Relaxed crystal structures

TiV5Ga2 (P-4m2), relaxed in r2SCAN:
{"group": "P-4m2", "cell": {"a": 4.861, "c": 4.882}, "sites": [["Ti", "1a", 0, 0, 0], ["V", "1d", 0, 0, 0.5], ["V", "4k", 0.2482, 0.5, 0.2535], ["Ga", "2g", 0, 0.5, 0.7477]]}

TiV5GaSb (Pmm2), relaxed in r2SCAN:
{"group": "Pmm2", "cell": {"a": 4.936, "b": 4.914, "c": 4.937}, "sites": [["Ti", "1a", 0, 0, 0], ["V", "1a", 0, 0, 0.5095], ["V", "2f", 0.2446, 0.5, 0.26], ["V", "2h", 0.5, 0.2559, 0.7607], ["Ga", "1b", 0, 0.5, 0.7553], ["Sb", "1c", 0.5, 0, 0.2633]]}

TiV6Ga (F4132), relaxed in r2SCAN:
{"group": "F4_132", "cell": {"a": 9.645}, "sites": [["Ga", "8a", 0, 0, 0], ["Ti", "8b", 0.5, 0.5, 0.5], ["V", "48g", 0.125, 0.0024, 0.2476]]}

TiV5Ga2 (P42/mcm), relaxed in r2SCAN:
{"group": "P4_2/mcm", "cell": {"a": 6.865, "c": 4.874}, "sites": [["Ti", "2b", 0, 0, 0.25], ["V", "2d", 0.5, 0.5, 0.25], ["V", "8n", 0.3738, 0.8734, 0], ["Ga", "4i", 0.2547, 0.2547, 0]]}

TiV5ZnGa (Cmmm), relaxed in r2SCAN:
{"group": "Cmmm", "cell": {"a": 9.685, "b": 9.693, "c": 4.862}, "sites": [["Ti", "4k", 0, 0, 0.251], ["V", "4l", 0, 0.5, 0.2502], ["V", "8p", 0.25, 0.1237, 0], ["V", "8q", 0.1242, 0.2514, 0.5], ["Ga", "4i", 0, 0.254, 0], ["Zn", "4h", 0.2537, 0, 0.5]]}

TiV5GaAl (Cmmm), relaxed in r2SCAN:
{"group": "Cmmm", "cell": {"a": 9.728, "b": 9.747, "c": 4.89}, "sites": [["Ti", "4k", 0, 0, 0.2474], ["V", "4l", 0, 0.5, 0.2503], ["V", "8p", 0.2503, 0.123, 0], ["V", "8q", 0.1238, 0.2496, 0.5], ["Ga", "4i", 0, 0.255, 0], ["Al", "4h", 0.255, 0, 0.5]]}

TiV5Ga2 (R3m), relaxed in r2SCAN:
{"group": "R3m", "cell": {"a": 4.321, "c": 21.309}, "sites": [["Ga", "3a", 0, 0, 0], ["Ti", "3a", 0, 0, 0.1254], ["V", "3a", 0, 0, 0.253], ["V", "3a", 0, 0, 0.3753], ["Ga", "3a", 0, 0, 0.5018], ["V", "3a", 0, 0, 0.6251], ["V", "3a", 0, 0, 0.7491], ["V", "3a", 0, 0, 0.8772]]}

TiV5Ga2 (Pmmm), relaxed in r2SCAN:
{"group": "Pmmm", "cell": {"a": 9.727, "b": 4.865, "c": 4.861}, "sites": [["Ti", "2q", 0, 0, 0.2489], ["V", "2s", 0.5, 0, 0.2497], ["V", "2l", 0.1259, 0.5, 0.5], ["V", "2l", 0.3771, 0.5, 0.5], ["V", "4y", 0.2538, 0.2484, 0], ["Ga", "1e", 0, 0.5, 0], ["Ga", "1f", 0.5, 0.5, 0], ["Ga", "2j", 0.2546, 0, 0.5]]}

TiV4CrGa2 (P42/mcm), relaxed in r2SCAN:
{"group": "P4_2/mcm", "cell": {"a": 6.868, "c": 4.862}, "sites": [["Ti", "2b", 0, 0, 0.25], ["Cr", "2d", 0.5, 0.5, 0.25], ["V", "8n", 0.3738, 0.8775, 0], ["Ga", "4i", 0.2557, 0.2557, 0]]}

TiCr2Ga (Fm-3m), relaxed in PBEsol:
{"group": "Fm-3m", "cell": {"a": 5.987}, "sites": [["Ga", "4a", 0, 0, 0], ["Ti", "4b", 0.5, 0.5, 0.5], ["Cr", "8c", 0.25, 0.25, 0.25]]}

Ti2Co3CuGa2 (Pn-3m), relaxed in PBEsol:
{"group": "Pn-3m", "origin": 1, "cell": {"a": 5.797}, "sites": [["Cu", "2a", 0, 0, 0], ["Ti", "4b", 0.25, 0.25, 0.25], ["Ga", "4c", 0.75, 0.75, 0.75], ["Co", "6d", 0, 0.5, 0.5]]}

Ti2Co3CuGa2 (Pn-3m), relaxed in r2SCAN:
{"group": "Pn-3m", "origin": 1, "cell": {"a": 5.86}, "sites": [["Cu", "2a", 0, 0, 0], ["Ti", "4b", 0.25, 0.25, 0.25], ["Ga", "4c", 0.75, 0.75, 0.75], ["Co", "6d", 0, 0.5, 0.5]]}

Ti2Co3CuGa2 (P42/mcm), relaxed in PBEsol:
{"group": "P4_2/mcm", "cell": {"a": 5.824, "c": 5.763}, "sites": [["Cu", "2b", 0, 0, 0.25], ["Co", "2d", 0.5, 0.5, 0.25], ["Co", "4e", 0, 0.5, 0.25], ["Ti", "4i", 0.2576, 0.2576, 0], ["Ga", "4j", 0.2498, 0.2498, 0.5]]}

Ti2Co3CuGa2 (P4/nmm), relaxed in PBEsol:
{"group": "P4/nmm", "origin": 2, "cell": {"a": 4.064, "c": 11.826}, "sites": [["Cu", "2a", 0.75, 0.25, 0], ["Co", "2b", 0.75, 0.25, 0.5], ["Co", "4f", 0.75, 0.25, 0.2571], ["Ti", "2c", 0.25, 0.25, 0.1372], ["Ti", "2c", 0.25, 0.25, 0.6221], ["Ga", "2c", 0.25, 0.25, 0.3791], ["Ga", "2c", 0.25, 0.25, 0.8695]]}

Ti2Co3CuGa2 (P42/mcm), relaxed in r2SCAN:
{"group": "P4_2/mcm", "cell": {"a": 5.841, "c": 5.91}, "sites": [["Cu", "2b", 0, 0, 0.25], ["Co", "2d", 0.5, 0.5, 0.25], ["Co", "4e", 0, 0.5, 0.25], ["Ti", "4i", 0.2594, 0.2594, 0], ["Ga", "4j", 0.2506, 0.2506, 0.5]]}
